Rh2CdSn3 (Fmmm)

This crystal was modelled from RhIn2 (I4/mcm; itself a constructed crystal) by replacing 25% of the In by Cd in an ordered pattern, then replacing In by Sn.

We optimised the atoms and lattice with plane-wave r2SCAN in our DFT code, keeping the symmetry. For comparison we relaxed it with the hybrid HSE06 (our DFT code), PBEsol (our DFT code) and the machine-learned potential PET-MAD-S 1.6.

Computing times, on virtual CPUs of a shared AMD EPYC server
Method | k-points | One run
r2SCAN (our DFT code) | 9×9×9 | 73 s on 1 CPU
PBEsol (our DFT code) | 9×9×9 | 55 s on 1 CPU
TPSS (VASP) | 9×9×9 | not given
mBEEF (VASP) | 9×9×9 | not given
HSE06 (our DFT code) | 7×7×7 | 62 s on 6 CPUs
PET-MAD-S 1.6 | n/a | under 1 s on 1 CPU
One run is the wall time to compute the 6-atom cell from scratch, at fixed geometry with those k-points, plus any analysis of its bands, orbitals and charges, which differs between methods.

A machine-learned potential finds that this structure, once disturbed, distorts and gains at least 137 meV per atom. HSE06 tends to make a metal's bands too wide and its moments too large, so a GGA is often nearer to measurement. The density of states is a broadened average over interpolated bands, and can be 20% or more from the value at the Fermi level itself.

Property | r2SCAN | HSE06 | PBEsol | PET-MAD-S 1.6
Formation energy (eV/atom) | −0.189 | −0.310 | −0.212 | −0.186
Volume per atom (Å³) | 21.16 | 20.97 | 20.88 | 21.49
Bulk modulus (GPa) | n/a | 108 | 104 | 97
Density of states at E_F (states/eV per atom) | 0.53 | 0.42 | 0.60 | n/a
Shear modulus (GPa) | n/a | n/a | 36 | 24
Debye temperature from elasticity (K) | n/a | n/a | 245 | 200
Highest phonon at Γ (cm⁻¹) | 219 | 225 | 224 | 208

It has no band gap in r2SCAN, and the states at the Fermi level are mainly Rh d and Sn p. It has none in HSE06 either. Local-orbital PBEsol in the program CP2K disagrees on the formation energy, giving 0.019 eV/atom.

At 0 K, r2SCAN finds it unstable, with imaginary vibration at the zone centre (down to 77i cm⁻¹).

The crystal is orthorhombic (Fmmm). Its primitive cell in POSCAR format:
Rh2CdSn3
1.0
-3.2444 3.2444 3.1178
3.2444 -3.2444 3.1178
3.1374 3.1374 -3.1178
Rh Cd Sn
2 1 3
Direct
0.25 0.25 0
0.75 0.75 0
0.75 0.25 0
0.25 0.75 0
0.25 0.25 0.5
0.75 0.75 0.5